Relaxed structures: Fm-3m Cu(100) on Pm-3m Cu3Au(100)

2 cells of Cu(100) on 1 of Cu3Au(100), with [010] along [010]; the film is strained by +4.4% and +4.4% in the plane and −6.8% along its normal. The learned potential PET-MAD placed the film on the substrate, for up to three pairs of terminations. DFT then relaxed up to 6 Å on each side of the interface, with the rest of the substrate held and the rest of the film rigid, and the same atoms of each slab alone.

The interface (Au4Cu26), relaxed in r2SCAN+rVV10:
30
Lattice="3.726 0 0 0 3.726 0 0 0 38.4" pbc="T T F"
Au 3.724 3.723 6.997
Cu 1.863 1.86 7.135
Cu 0.003 1.861 8.856
Cu 1.863 3.723 8.856
Cu 1.862 1.862 10.706
Au 3.725 3.725 10.716
Cu 1.863 0 12.558
Cu 0 1.863 12.558
Au 0 0 14.421
Cu 1.863 1.863 14.421
Cu 0 1.862 16.276
Cu 1.863 3.725 16.276
Cu 1.864 1.862 18.137
Au 0.001 3.725 18.119
Cu 0 1.861 19.984
Cu 1.864 3.723 19.985
Cu 1.863 1.86 21.642
Cu 0.001 3.723 21.638
Cu 0.001 1.86 23.29
Cu 1.864 3.723 23.29
Cu 0.001 3.722 24.949
Cu 1.864 1.859 24.952
Cu 0.001 1.859 26.6
Cu 1.864 3.722 26.6
Cu 1.863 1.86 28.233
Cu 0 3.723 28.233
Cu 3.725 1.859 29.903
Cu 1.862 3.722 29.903
Cu 1.861 1.859 31.505
Cu 3.724 3.722 31.505

The strained slab of Fm-3m Cu(100) alone (Cu14), relaxed in r2SCAN+rVV10:
14
Lattice="3.726 0 0 0 3.726 0 0 0 23.04" pbc="T T F"
Cu 1.863 1.858 6.615
Cu 0 3.721 6.616
Cu 0.001 1.857 8.221
Cu 1.864 3.719 8.221
Cu 1.865 1.856 9.887
Cu 0.002 3.721 9.888
Cu 0.004 1.856 11.52
Cu 1.867 3.719 11.52
Cu 1.866 1.856 13.153
Cu 0.003 3.719 13.153
Cu 0.001 1.856 14.823
Cu 1.864 3.719 14.823
Cu 1.864 1.855 16.425
Cu 0.001 3.718 16.425

The interface (Au4Cu26), relaxed in r2SCAN+rVV10:
30
Lattice="3.726 0 0 0 3.726 0 0 0 38.4" pbc="T T F"
Cu 3.724 1.86 6.914
Cu 1.861 3.721 6.914
Au 3.725 0 8.72
Cu 1.861 1.862 8.712
Cu 3.717 1.862 10.579
Cu 1.861 3.724 10.579
Au 0 0 12.431
Cu 1.863 1.863 12.431
Cu 1.863 0 14.294
Cu 0 1.863 14.294
Au 0 0 16.151
Cu 1.863 1.863 16.158
Cu 1.864 0 17.999
Cu 0.001 1.863 17.999
Au 0.001 0 19.854
Cu 1.864 1.863 19.865
Cu 1.864 0 21.718
Cu 0.002 1.863 21.718
Cu 0.002 0 23.371
Cu 1.865 1.863 23.378
Cu 1.865 0 25.031
Cu 0.002 1.863 25.031
Cu 0.002 0 26.686
Cu 1.865 1.863 26.686
Cu 1.864 0 28.319
Cu 0.001 1.863 28.319
Cu 1.862 1.862 29.988
Cu 3.725 3.725 29.988
Cu 3.724 1.862 31.591
Cu 1.862 3.725 31.591
